Relaxed crystal structures

Sb8Te9 (R-3m), relaxed in HSE06+D3:
{"group": "R-3m", "cell": {"a": 4.219, "c": 99.788}, "sites": [["Sb", "6c", 0, 0, 0.1183], ["Sb", "6c", 0, 0, 0.1743], ["Sb", "6c", 0, 0, 0.3527], ["Sb", "6c", 0, 0, 0.4128], ["Te", "3a", 0, 0, 0], ["Te", "6c", 0, 0, 0.0627], ["Te", "6c", 0, 0, 0.2343], ["Te", "6c", 0, 0, 0.2971], ["Te", "6c", 0, 0, 0.4685]]}

ScGeTe4 (Cmc21), relaxed in HSE06+D3:
{"group": "Cmc2_1", "cell": {"a": 3.822, "b": 15.542, "c": 10.906}, "sites": [["Sc", "4a", 0, 0.1552, 0], ["Ge", "4a", 0, 0.272, 0.2104], ["Te", "4a", 0, 0.1115, 0.7407], ["Te", "4a", 0, 0.2111, 0.4378], ["Te", "4a", 0, 0.4019, 0.703], ["Te", "4a", 0, 0.4887, 0.4883]]}

ScGeTe4 (P-1), relaxed in HSE06+D3:
{"group": "P-1", "cell": {"a": 4.038, "b": 14.731, "c": 6.215, "alpha": 104.14, "beta": 89.16, "gamma": 81.27}, "sites": [["Sc", "2i", 0.1864, 0.1143, 0.0527], ["Ge", "2i", 0.577, 0.3277, 0.1944], ["Te", "2i", 0.7193, 0.0493, 0.2994], ["Te", "2i", 0.6401, 0.2048, 0.8187], ["Te", "2i", 0.089, 0.2907, 0.4332], ["Te", "2i", 0.6345, 0.4996, 0.2008]]}
